Relaxed structures from a DFT study of Ir on Si's site in SiC (P63mc)

They can include metastable forms and reference structures, such as a clean host or a free molecule. Learned potentials proposed many of the starting structures, and made any amorphous part.

A periodic cell (C80IrSi79, net moment 1 μB), relaxed in HSE06:
160
Lattice="-6.1558 10.6622 0 7.6948 -2.6655 -10.0772 -12.3116 -5.3311 0" pbc="T T T"
Si -3.079 -5.334 -10.074
Si -4.619 -2.665 -10.074
Si -1.538 -2.666 -10.075
Si 6.154 -0.001 -10.076
Si 4.612 2.668 -10.075
C -0.087 5.374 -8.264
C -6.158 -5.331 -8.187
C -3.08 -5.332 -8.186
C -7.696 -2.665 -8.184
C -4.618 -2.666 -8.186
C -1.541 -2.669 -8.187
C 1.538 -2.666 -8.188
C 4.607 -2.66 -8.194
C -9.161 0.045 -8.23
C -6.144 0.004 -8.189
C -3.076 -0.001 -8.188
C -0.003 -0.012 -8.191
C 3.078 -0.008 -8.192
C 1.53 2.579 -8.245
C -10.774 2.666 -8.185
C -7.685 2.674 -8.189
C -4.617 2.666 -8.19
C -1.544 2.663 -8.19
C -6.158 5.333 -8.189
C -3.092 5.335 -8.195
Si -4.619 -6.218 -7.556
Si -6.156 -3.555 -7.556
Si -3.08 -3.556 -7.557
Si 0 -3.553 -7.559
Si -4.611 -0.889 -7.556
Si -1.541 -0.894 -7.558
Si 1.539 -0.891 -7.557
Si 4.616 -0.888 -7.558
Si -6.153 1.778 -7.555
Si -3.081 1.776 -7.559
Si -0.02 1.756 -7.551
Si -7.694 4.448 -7.557
Si -4.623 4.443 -7.559
Si -1.568 4.438 -7.557
Ir 1.526 4.445 -7.557
Si -3.081 7.109 -7.558
Si -0.01 7.128 -7.555
Si -7.671 -0.891 -7.542
Si -9.224 1.802 -7.544
Si 3.088 1.762 -7.548
C -7.695 -6.222 -5.663
C -9.234 -3.556 -5.657
C -6.158 -3.555 -5.662
C -3.079 -3.555 -5.664
C -7.689 -0.887 -5.653
C -4.614 -0.888 -5.663
C -1.537 -0.888 -5.665
C 1.54 -0.889 -5.664
C -12.31 1.773 -5.662
C -9.23 1.777 -5.655
C -6.153 1.778 -5.661
C -3.075 1.779 -5.666
C 0.003 1.779 -5.659
C -10.774 4.44 -5.662
C -7.694 4.443 -5.664
C -4.615 4.443 -5.665
C -1.534 4.443 -5.663
C -6.155 7.108 -5.665
C -3.077 7.107 -5.665
C -10.752 -0.89 -5.502
Si -6.157 -5.332 -5.039
Si -10.767 -2.674 -5.005
Si -7.695 -2.665 -5.034
Si -4.618 -2.667 -5.042
Si -1.539 -2.666 -5.044
Si -12.31 0.001 -5.011
Si -9.218 0.004 -5.001
Si -6.15 0.002 -5.035
Si -3.075 0.002 -5.043
Si 0.002 0 -5.04
Si 3.078 -0.002 -5.038
Si -10.772 2.663 -5.035
Si -7.692 2.667 -5.037
Si -4.613 2.666 -5.042
Si -1.536 2.667 -5.037
Si -9.235 5.33 -5.042
Si -6.154 5.332 -5.043
Si -3.075 5.331 -5.041
Si -4.616 7.996 -5.042
Si -1.538 7.994 -5.04
C -9.233 -5.331 -3.15
C -4.621 -2.667 -3.157
C -3.076 0.004 -3.157
C 0.001 0 -3.152
C -13.848 2.664 -3.152
C -7.694 2.665 -3.151
C -4.613 2.666 -3.155
C -12.313 5.33 -3.15
C -9.237 5.329 -3.156
C -6.155 5.33 -3.156
C -3.076 5.331 -3.152
C -7.697 7.997 -3.157
C -4.615 7.997 -3.155
C -10.772 -2.68 -3.121
C -7.695 -2.665 -3.146
C -12.319 0.004 -3.125
C -9.218 0.008 -3.117
C -6.152 0.002 -3.147
C -10.772 2.664 -3.147
C -1.537 2.666 -3.148
Si -10.772 -4.451 -2.507
Si -7.695 -4.443 -2.518
Si -12.311 -1.779 -2.509
Si -9.233 -1.777 -2.508
Si -6.156 -1.776 -2.519
Si -3.085 -1.773 -2.534
Si -13.855 0.891 -2.509
Si -10.77 0.888 -2.509
Si -7.686 0.893 -2.505
Si -4.614 0.89 -2.521
Si -1.537 0.888 -2.52
Si -15.385 3.555 -2.526
Si -12.311 3.553 -2.518
Si -9.233 3.553 -2.52
Si -6.154 3.55 -2.529
Si -3.077 3.555 -2.519
Si -10.774 6.219 -2.523
Si -7.699 6.217 -2.532
Si -4.615 6.219 -2.527
Si -6.157 8.887 -2.529
C -9.247 8.892 -0.651
C -10.773 -4.449 -0.615
C -12.313 -1.778 -0.616
C -9.235 -1.779 -0.616
C -6.159 -1.776 -0.625
C -13.855 0.89 -0.616
C -10.773 0.889 -0.616
C -7.691 0.89 -0.615
C -4.616 0.89 -0.627
C -1.539 0.888 -0.624
C -6.155 3.545 -0.643
C -15.382 3.557 -0.638
C -12.311 3.554 -0.624
C -9.233 3.553 -0.624
C -3.078 3.556 -0.623
C -13.851 6.22 -0.624
C -10.774 6.22 -0.627
C -7.703 6.216 -0.643
C -4.616 6.218 -0.635
C -6.159 8.889 -0.638
Si -7.695 -2.665 0
Si -6.154 0.001 0
Si -3.08 -0.002 -0.009
Si -13.851 2.667 -0.001
Si -10.772 2.665 0.001
Si -7.692 2.667 -0.004
Si -4.618 2.667 -0.006
Si -15.388 5.328 -0.001
Si -12.312 5.331 -0.002
Si -9.234 5.331 -0.006
Si -6.162 5.331 -0.035
Si -10.774 7.999 -0.01
Si -7.703 7.997 -0.043
Si -4.62 7.997 -0.027
Si -6.157 10.658 0

A periodic cell (C80IrSi79, charge +1), relaxed in HSE06:
160
Lattice="-6.1558 10.6622 0 7.6948 -2.6655 -10.0772 -12.3116 -5.3311 0" pbc="T T T"
Si -3.082 -0.003 -10.074
Si 0.005 -0.002 -10.074
Si -4.621 2.664 -10.074
Si -1.539 2.665 -10.073
Si 1.544 2.664 -10.073
Si -3.077 5.336 -10.074
Si 0.001 5.335 -10.074
C -6.165 -5.328 -8.197
C -3.078 -5.331 -8.175
C -7.696 -2.666 -8.19
C -4.624 -2.661 -8.196
C -1.532 -2.66 -8.195
C 1.54 -2.664 -8.188
C 4.617 -2.666 -8.189
C -9.234 -0.001 -8.189
C -6.157 -0.001 -8.191
C -3.079 0 -8.187
C 0.002 0.002 -8.188
C 3.076 0.001 -8.19
C -10.775 2.657 -8.196
C -7.694 2.657 -8.196
C -4.617 2.665 -8.187
C -1.539 2.665 -8.188
C 1.54 2.666 -8.187
C -6.147 5.334 -8.195
C -3.075 5.332 -8.188
C 0 5.33 -8.188
Si -4.638 -6.231 -7.597
Si -6.16 -3.553 -7.563
Si 0.004 -3.551 -7.562
Si -3.078 -3.531 -7.597
Si -7.696 -0.889 -7.56
Si -4.619 -0.885 -7.562
Si -1.536 -0.883 -7.561
Si 1.539 -0.887 -7.558
Si 4.61 -0.889 -7.563
Si -9.234 1.773 -7.562
Si -6.154 1.773 -7.562
Si -3.077 1.777 -7.557
Si 0.001 1.778 -7.557
Si 3.077 1.777 -7.558
Si -7.675 4.431 -7.597
Si -4.611 4.442 -7.561
Si -1.538 4.442 -7.558
Si 1.539 4.442 -7.558
Si -3.077 7.109 -7.558
Si -0.004 7.104 -7.562
C -7.708 -6.222 -5.666
C -9.236 -3.554 -5.663
C -6.162 -3.551 -5.664
C -3.077 -3.467 -5.69
C -10.773 -0.89 -5.663
C -7.695 -0.889 -5.664
C -4.619 -0.879 -5.666
C -1.536 -0.876 -5.665
C 1.537 -0.887 -5.663
C -12.32 1.767 -5.666
C -9.234 1.77 -5.664
C -6.149 1.771 -5.666
C -3.077 1.777 -5.663
C 0 1.78 -5.663
C -10.849 4.399 -5.69
C -7.619 4.4 -5.69
C -4.604 4.44 -5.666
C -1.538 4.439 -5.664
C -6.149 7.112 -5.664
C -3.076 7.108 -5.664
Ir -9.234 5.331 -5.059
Si -6.199 -5.316 -5.025
Si -7.705 -2.662 -5.038
Si -4.651 -2.639 -5.025
Si -1.504 -2.636 -5.025
Si -9.235 -0.01 -5.038
Si -6.16 -0.002 -5.037
Si -3.078 0.005 -5.038
Si 0.005 0.008 -5.038
Si 3.069 0.004 -5.038
Si -10.781 2.621 -5.025
Si -7.689 2.623 -5.025
Si -4.612 2.664 -5.038
Si -1.539 2.665 -5.039
Si 1.537 2.666 -5.039
Si -6.113 5.347 -5.025
Si -3.068 5.333 -5.038
Si -0.001 5.321 -5.038
Si -4.608 8.002 -5.039
Si -1.542 7.995 -5.038
C -12.312 -0.003 -3.15
C -6.156 0 -3.15
C -3.079 0 -3.151
C -13.85 2.666 -3.151
C -4.617 2.666 -3.151
C -1.54 2.665 -3.151
C -3.075 5.332 -3.151
C -4.615 7.997 -3.15
C -9.236 -5.33 -3.15
C -10.773 -2.665 -3.15
C -7.696 -2.665 -3.149
C -4.621 -2.661 -3.145
C -9.234 -0.001 -3.149
C 0 0.002 -3.15
C -10.775 2.659 -3.145
C -7.693 2.66 -3.145
C -12.319 5.332 -3.145
C -9.234 5.331 -3.085
C -6.148 5.333 -3.145
C -7.69 8.002 -3.145
Si -10.774 -4.441 -2.52
Si -7.704 -4.44 -2.515
Si -12.313 -1.779 -2.52
Si -9.236 -1.778 -2.519
Si -6.162 -1.771 -2.514
Si -3.077 -1.772 -2.515
Si -13.85 0.888 -2.52
Si -10.776 0.879 -2.515
Si -7.693 0.881 -2.514
Si -4.616 0.889 -2.518
Si -1.54 0.889 -2.52
Si -9.234 3.519 -2.499
Si -15.389 3.554 -2.52
Si -12.316 3.552 -2.515
Si -6.152 3.552 -2.515
Si -3.077 3.555 -2.521
Si -10.803 6.237 -2.499
Si -7.664 6.237 -2.499
Si -4.607 6.223 -2.514
Si -6.148 8.892 -2.515
C -10.773 -4.443 -0.623
C -12.313 -1.777 -0.624
C -9.234 -1.777 -0.623
C -6.154 -1.775 -0.624
C -13.852 0.889 -0.627
C -10.773 0.887 -0.623
C -7.692 0.889 -0.624
C -4.617 0.889 -0.625
C -1.54 0.888 -0.626
C -15.39 3.552 -0.627
C -12.312 3.554 -0.623
C -9.234 3.551 -0.614
C -6.156 3.555 -0.624
C -3.08 3.556 -0.628
C -13.852 6.22 -0.623
C -10.775 6.221 -0.614
C -7.692 6.221 -0.614
C -4.616 6.22 -0.623
C -9.233 8.885 -0.624
C -6.154 8.884 -0.625
Si -10.774 -2.666 -0.009
Si -7.691 -2.664 -0.007
Si -12.316 0.001 -0.009
Si -9.231 0.002 -0.007
Si -6.153 0.002 0
Si -3.078 0.001 -0.002
Si -0.002 -0.003 -0.009
Si -13.852 2.664 -0.003
Si -4.617 2.666 -0.002
Si -1.544 2.666 -0.01
Si -15.39 5.327 -0.008
Si -3.078 5.331 -0.002
Si -4.616 7.996 -0.001

A periodic cell (C80IrSi79, charge -2, net moment 3 μB), relaxed in HSE06:
160
Lattice="-6.1558 10.6622 0 7.6948 -2.6655 -10.0772 -12.3116 -5.3311 0" pbc="T T T"
Si -3.069 -5.326 -10.064
Si -0.009 -5.325 -10.063
Si -1.539 -2.677 -10.063
C -6.16 -5.336 -8.194
C -3.095 -5.341 -8.162
C -7.692 -2.666 -8.194
C -4.612 -2.665 -8.196
C 1.539 -2.665 -8.187
C 4.615 -2.666 -8.188
C -1.538 -2.647 -8.161
C -9.232 0.003 -8.193
C -6.154 0.001 -8.193
C -3.077 0.002 -8.186
C -0.001 0 -8.193
C 3.076 -0.001 -8.192
C -10.779 2.665 -8.194
C -7.692 2.67 -8.196
C -4.615 2.666 -8.186
C -1.543 2.667 -8.195
C 1.538 2.666 -8.192
C -6.138 5.323 -8.16
C -3.075 5.33 -8.185
C 0 5.33 -8.191
Si -6.147 -3.559 -7.566
Si -3.075 -3.556 -7.555
Si -0.002 -3.555 -7.554
Si -7.693 -0.887 -7.556
Si -4.616 -0.891 -7.558
Si 1.536 -0.888 -7.557
Si 4.616 -0.887 -7.556
Si -9.233 1.788 -7.566
Si -6.158 1.779 -7.558
Si -3.08 1.776 -7.556
Si -0.006 1.774 -7.564
Si 3.079 1.777 -7.555
Si -7.695 4.447 -7.555
Si -1.537 4.441 -7.556
Si 1.54 4.444 -7.554
Si -3.08 7.108 -7.557
Si 0.001 7.107 -7.556
Si -4.623 -6.223 -7.546
Si -1.539 -0.884 -7.545
Si -4.613 4.44 -7.544
C -7.696 -6.219 -5.663
C -9.234 -3.557 -5.672
C -6.141 -3.562 -5.69
C -3.075 -3.554 -5.659
C -10.775 -0.886 -5.672
C -7.691 -0.886 -5.673
C -4.618 -0.89 -5.664
C -1.541 -0.885 -5.653
C 1.538 -0.886 -5.662
C -12.312 1.776 -5.663
C -9.234 1.795 -5.69
C -6.158 1.778 -5.663
C -3.083 1.777 -5.662
C -0.015 1.77 -5.689
C -10.779 4.439 -5.656
C -7.692 4.446 -5.658
C -4.61 4.44 -5.65
C -1.537 4.441 -5.662
C -6.152 7.111 -5.656
C -3.077 7.108 -5.661
Si -9.234 -5.322 -5.033
Si -6.156 -5.327 -5.033
Si -7.688 -2.667 -5.036
Si -4.618 -2.669 -5.036
Si -1.539 -2.665 -5.037
Si -12.304 -0.004 -5.033
Si -9.232 0.007 -5.036
Si -6.163 -0.004 -5.035
Si -3.082 -0.001 -5.035
Si -0.002 0.006 -5.033
Si -13.847 2.667 -5.036
Si -10.769 2.663 -5.033
Si -7.7 2.667 -5.036
Si -4.621 2.662 -5.033
Si -1.538 2.662 -5.036
Si 1.534 2.663 -5.035
Si -9.236 5.329 -5.038
Si -6.154 5.333 -5.036
Si -3.073 5.329 -5.033
Si -4.615 8.001 -5.036
C -9.234 -5.333 -3.15
C -10.923 -2.752 -3.214
C -7.547 -2.746 -3.214
C -12.316 0.001 -3.15
C -6.152 0.003 -3.151
C -9.231 0.168 -3.215
C -4.588 -2.663 -3.148
C -3.08 -0.001 -3.147
C -0.013 -0.026 -3.147
C -13.851 2.665 -3.148
C -10.785 2.679 -3.147
C -7.681 2.691 -3.148
C -4.627 2.667 -3.146
C -1.571 2.667 -3.149
C -12.305 5.315 -3.147
C -9.233 5.33 -3.148
C -6.149 5.34 -3.147
C -3.078 5.333 -3.146
C -7.688 7.989 -3.147
C -4.612 7.998 -3.148
Si -10.78 -4.436 -2.524
Si -7.689 -4.43 -2.524
Si -12.311 -1.787 -2.525
Ir -9.236 -1.778 -2.528
Si -6.157 -1.785 -2.524
Si -3.069 -1.78 -2.522
Si -13.843 0.887 -2.521
Si -10.76 0.887 -2.524
Si -7.704 0.891 -2.525
Si -4.624 0.885 -2.521
Si -1.539 0.889 -2.524
Si -9.237 3.549 -2.524
Si -15.386 3.563 -2.522
Si -12.307 3.557 -2.522
Si -6.158 3.563 -2.521
Si -3.089 3.551 -2.521
Si -10.777 6.222 -2.524
Si -7.697 6.217 -2.522
Si -4.613 6.225 -2.519
Si -6.158 8.879 -2.521
C -10.778 -4.443 -0.624
C -12.315 -1.781 -0.624
C -6.153 -1.78 -0.622
C -13.848 0.889 -0.625
C -10.769 0.892 -0.624
C -7.696 0.891 -0.624
C -4.619 0.887 -0.624
C -1.542 0.887 -0.628
C -15.388 3.557 -0.625
C -12.31 3.555 -0.623
C -9.235 3.554 -0.625
C -6.156 3.557 -0.624
C -3.082 3.554 -0.625
C -13.846 6.222 -0.624
C -10.773 6.221 -0.625
C -7.695 6.219 -0.625
C -4.616 6.222 -0.625
C -9.231 8.885 -0.623
C -6.156 8.883 -0.624
C -9.234 -1.777 -0.444
Si -15.386 0 -0.002
Si -12.3 -0.005 -0.01
Si -6.166 -0.005 -0.007
Si -3.079 0.001 -0.003
Si 0.002 0.004 -0.006
Si -16.925 2.669 -0.002
Si -13.848 2.667 -0.004
Si -10.772 2.66 -0.003
Si -7.697 2.659 -0.005
Si -4.619 2.664 -0.002
Si -1.535 2.665 -0.006
Si -15.388 5.345 -0.01
Si -12.316 5.335 -0.003
Si -9.238 5.33 -0.005
Si -6.155 5.332 -0.001
Si -10.778 7.998 -0.002
Si -7.694 7.997 -0.002

A periodic cell (C80IrSi79, charge +1), relaxed in HSE06:
160
Lattice="-6.1558 10.6622 0 7.6948 -2.6655 -10.0772 -12.3116 -5.3311 0" pbc="T T T"
C -6.156 -5.332 -8.188
C -3.078 -5.331 -8.188
C -7.69 -2.669 -8.187
C -4.615 -2.666 -8.188
C -1.54 -2.669 -8.189
C 1.538 -2.666 -8.189
C 4.608 -2.661 -8.192
C -9.164 0.04 -8.22
C -6.143 0.004 -8.191
C -3.076 -0.002 -8.189
C -0.002 -0.013 -8.191
C 3.079 -0.01 -8.192
C 1.538 2.585 -8.221
C -10.773 2.671 -8.187
C -7.686 2.674 -8.191
C -4.618 2.666 -8.189
C -1.545 2.662 -8.188
C -6.157 5.333 -8.19
C -3.09 5.334 -8.192
C -0.07 5.37 -8.221
Si -4.616 -6.211 -7.556
Si -6.147 -3.558 -7.556
Si -3.077 -3.555 -7.557
Si -0.001 -3.554 -7.558
Si -4.608 -0.892 -7.556
Si -1.543 -0.897 -7.557
Si 1.538 -0.894 -7.555
Si 4.619 -0.888 -7.555
Si -6.152 1.779 -7.554
Si -3.086 1.771 -7.557
Si -4.626 4.441 -7.557
Ir 1.539 4.442 -7.578
Si -7.693 4.451 -7.556
Si -3.084 7.109 -7.555
Si -7.653 -0.902 -7.544
Si -0.033 1.748 -7.545
Si 3.11 1.75 -7.544
Si -9.225 1.819 -7.544
Si -1.581 4.428 -7.545
Si -0.008 7.148 -7.544
C -7.695 -6.22 -5.662
C -9.231 -3.559 -5.659
C -6.156 -3.555 -5.663
C -3.079 -3.555 -5.664
C -7.688 -0.889 -5.658
C -4.615 -0.889 -5.663
C -1.54 -0.891 -5.664
C 1.539 -0.889 -5.663
C -12.314 1.781 -5.659
C -9.231 1.782 -5.659
C -6.155 1.777 -5.662
C -3.078 1.776 -5.664
C -0.003 1.771 -5.659
C -10.774 4.442 -5.663
C -7.695 4.444 -5.663
C -4.619 4.442 -5.664
C -1.545 4.442 -5.659
C -6.156 7.108 -5.664
C -3.078 7.108 -5.662
C -10.773 -0.889 -5.583
Si -6.155 -5.331 -5.037
Si -7.69 -2.668 -5.032
Si -4.616 -2.667 -5.04
Si -1.54 -2.668 -5.043
Si -9.206 0.015 -5.019
Si -6.147 0.002 -5.035
Si -3.077 -0.001 -5.04
Si -0.002 -0.008 -5.037
Si 3.078 -0.006 -5.036
Si 1.539 2.634 -5.019
Si -10.772 2.67 -5.032
Si -7.689 2.671 -5.037
Si -4.616 2.666 -5.04
Si -1.544 2.662 -5.032
Si -9.235 5.331 -5.04
Si -6.157 5.332 -5.042
Si -3.086 5.332 -5.037
Si -0.027 5.346 -5.019
Si -4.619 7.995 -5.041
Si -1.544 8 -5.036
C -4.619 -2.667 -3.152
C -3.077 0.001 -3.152
C 0 0 -3.15
C -7.695 2.665 -3.15
C -4.615 2.664 -3.152
C -9.236 5.329 -3.152
C -6.156 5.329 -3.152
C -3.077 5.33 -3.15
C -7.697 7.996 -3.153
C -4.616 7.997 -3.152
C -9.233 -5.331 -3.15
C -10.773 -2.669 -3.139
C -7.695 -2.666 -3.148
C -12.314 0.001 -3.139
C -9.231 0.001 -3.14
C -6.154 0 -3.149
C -13.85 2.665 -3.149
C -10.772 2.665 -3.148
C -1.539 2.665 -3.147
C -12.312 5.331 -3.149
Si -10.773 -4.449 -2.514
Si -7.693 -4.443 -2.518
Si -12.314 -1.779 -2.514
Si -9.231 -1.779 -2.514
Si -6.155 -1.777 -2.519
Si -3.083 -1.776 -2.53
Si -13.855 0.891 -2.514
Si -10.772 0.891 -2.514
Si -7.689 0.89 -2.514
Si -4.616 0.888 -2.52
Si -1.54 0.887 -2.519
Si -6.155 3.55 -2.529
Si -15.386 3.556 -2.527
Si -12.311 3.555 -2.518
Si -9.233 3.554 -2.519
Si -3.079 3.553 -2.519
Si -10.773 6.219 -2.521
Si -7.699 6.217 -2.532
Si -4.616 6.218 -2.53
Si -6.157 8.886 -2.53
C -10.773 -4.445 -0.621
C -12.312 -1.778 -0.622
C -9.235 -1.778 -0.623
C -6.158 -1.777 -0.625
C -13.852 0.889 -0.621
C -10.773 0.888 -0.622
C -7.695 0.887 -0.622
C -4.617 0.888 -0.626
C -1.539 0.888 -0.623
C -6.156 3.542 -0.633
C -15.379 3.559 -0.632
C -12.31 3.554 -0.624
C -9.233 3.553 -0.624
C -3.078 3.554 -0.623
C -13.849 6.221 -0.624
C -10.773 6.219 -0.624
C -7.698 6.217 -0.633
C -4.614 6.217 -0.632
C -9.244 8.89 -0.634
C -6.156 8.887 -0.632
Si -6.157 5.321 -0.051
Si -7.704 8 -0.051
Si -10.773 -2.665 0
Si -7.695 -2.665 -0.001
Si -12.31 -0.001 0.001
Si -9.234 -0.002 0
Si -6.156 -0.001 -0.001
Si -3.08 0.003 -0.005
Si -0.001 0.003 -0.002
Si -13.845 2.665 -0.003
Si -10.772 2.664 -0.001
Si -7.698 2.661 -0.004
Si -4.614 2.662 -0.005
Si -1.538 2.665 0
Si -15.386 5.336 -0.003
Si -12.312 5.331 -0.001
Si -9.238 5.328 -0.004
Si -3.075 5.329 -0.002
Si -10.779 7.995 -0.005
Si -4.609 8.001 -0.05

A periodic cell (C80IrSi79, net moment 1 μB), relaxed in HSE06:
160
Lattice="-6.1558 10.6622 0 7.6948 -2.6655 -10.0772 -12.3116 -5.3311 0" pbc="T T T"
Si 1.538 -2.667 -10.073
Si -4.613 2.663 -10.074
Si -3.075 5.33 -10.073
Si -3.081 -5.338 -10.048
Si 0.013 -5.34 -10.039
Si -1.535 -2.664 -10.049
C -6.158 -5.334 -8.192
C -3.089 -5.338 -8.163
C -7.693 -2.666 -8.195
C -4.614 -2.665 -8.191
C -1.537 -2.656 -8.164
C 1.539 -2.666 -8.185
C 4.616 -2.666 -8.188
C -9.233 0.003 -8.196
C -6.153 0.001 -8.193
C -3.077 -0.001 -8.188
C 0 -0.003 -8.192
C 3.077 -0.002 -8.193
C -10.777 2.667 -8.194
C -7.691 2.668 -8.191
C -4.614 2.664 -8.185
C -1.541 2.666 -8.194
C 1.538 2.665 -8.196
C -6.139 5.323 -8.156
C -3.075 5.33 -8.184
C -0.002 5.332 -8.195
Si -6.152 -3.556 -7.566
Si -3.078 -3.555 -7.551
Si -7.692 -0.886 -7.568
Si -4.616 -0.889 -7.559
Si 1.539 -0.888 -7.558
Si 4.615 -0.888 -7.559
Si -9.234 1.785 -7.57
Si -6.155 1.777 -7.558
Si -3.077 1.775 -7.558
Si -0.004 1.774 -7.57
Si 3.078 1.775 -7.567
Si -1.537 4.442 -7.559
Si 1.536 4.445 -7.571
Si -3.077 7.107 -7.556
Si -0.001 7.107 -7.56
Si -4.623 -6.223 -7.549
Si 0.002 -3.555 -7.548
Si -1.538 -0.884 -7.548
Si -7.693 4.443 -7.55
Si -4.608 4.438 -7.542
C -7.697 -6.218 -5.663
C -9.235 -3.556 -5.676
C -6.149 -3.557 -5.678
C -3.077 -3.554 -5.658
C -10.779 -0.883 -5.682
C -7.692 -0.884 -5.678
C -4.618 -0.889 -5.663
C -1.54 -0.886 -5.656
C 1.539 -0.887 -5.662
C -12.313 1.777 -5.664
C -9.234 1.792 -5.687
C -6.156 1.777 -5.662
C -3.08 1.776 -5.663
C -0.01 1.772 -5.685
C -10.778 4.442 -5.657
C -7.693 4.444 -5.657
C -4.611 4.44 -5.651
C -1.538 4.442 -5.663
C -6.154 7.11 -5.655
C -3.077 7.108 -5.661
Si -7.696 -2.662 -5.068
Si -9.237 0.006 -5.08
Si 1.535 2.669 -5.076
Si -6.158 -5.329 -5.042
Si -4.618 -2.666 -5.043
Si -1.538 -2.665 -5.038
Si -6.158 -0.001 -5.042
Si -3.079 0 -5.038
Si -0.001 0.003 -5.043
Si 3.077 0.004 -5.041
Si -10.772 2.666 -5.045
Si -7.697 2.667 -5.045
Si -4.617 2.664 -5.036
Si -1.54 2.664 -5.046
Si -9.235 5.331 -5.039
Si -6.153 5.331 -5.037
Si -3.075 5.331 -5.036
Si 0.001 5.331 -5.044
Si -4.616 7.998 -5.038
Si -1.539 7.998 -5.04
C -10.855 -2.703 -3.213
C -7.62 -2.705 -3.193
C -4.606 -2.668 -3.152
C -12.316 0.003 -3.151
C -0.008 -0.007 -3.153
C -9.24 0.093 -3.221
C -13.851 2.668 -3.15
C -10.774 2.677 -3.154
C -7.693 2.677 -3.154
C -1.554 2.662 -3.155
C -12.306 5.327 -3.152
C -9.234 -5.329 -3.148
C -6.155 0 -3.149
C -3.08 -0.001 -3.149
C -4.621 2.665 -3.148
C -9.233 5.332 -3.149
C -6.154 5.334 -3.149
C -3.078 5.332 -3.148
C -7.693 7.995 -3.149
C -4.615 7.998 -3.149
Si -10.782 -4.461 -2.512
Si -7.686 -4.462 -2.505
Si -12.341 -1.771 -2.515
Ir -9.241 -1.768 -2.52
Si -6.13 -1.773 -2.505
Si -3.072 -1.777 -2.519
Si -13.854 0.892 -2.519
Si -10.79 0.909 -2.516
Si -7.682 0.907 -2.515
Si -4.616 0.889 -2.517
Si -1.543 0.887 -2.52
Si -15.389 3.554 -2.519
Si -12.312 3.555 -2.519
Si -9.234 3.557 -2.519
Si -6.154 3.559 -2.52
Si -3.085 3.555 -2.52
Si -10.771 6.219 -2.518
Si -7.694 6.219 -2.52
Si -4.616 6.222 -2.52
Si -6.157 8.881 -2.52
C -10.774 -4.443 -0.621
C -12.309 -1.779 -0.623
C -6.153 -1.78 -0.615
C -13.848 0.889 -0.625
C -10.768 0.885 -0.624
C -7.696 0.886 -0.623
C -4.618 0.887 -0.623
C -1.541 0.888 -0.627
C -15.387 3.556 -0.625
C -12.308 3.553 -0.625
C -9.233 3.553 -0.625
C -6.156 3.554 -0.626
C -3.078 3.553 -0.626
C -13.845 6.218 -0.617
C -10.772 6.22 -0.624
C -7.695 6.219 -0.626
C -4.616 6.22 -0.627
C -9.233 8.885 -0.625
C -6.156 8.885 -0.627
C -9.221 -1.79 -0.464
Si -12.308 -0.001 0
Si -3.079 -0.001 0
Si -0.003 0 -0.003
Si -13.848 2.666 -0.003
Si -10.77 2.664 0
Si -7.695 2.664 -0.002
Si -4.618 2.664 -0.003
Si -1.54 2.663 -0.002
Si -15.387 5.334 0.001
Si -9.234 5.331 -0.003
Si -6.155 5.331 -0.005
Si -3.077 5.331 -0.004
Si -7.695 7.997 -0.004
Si -4.615 7.998 -0.005
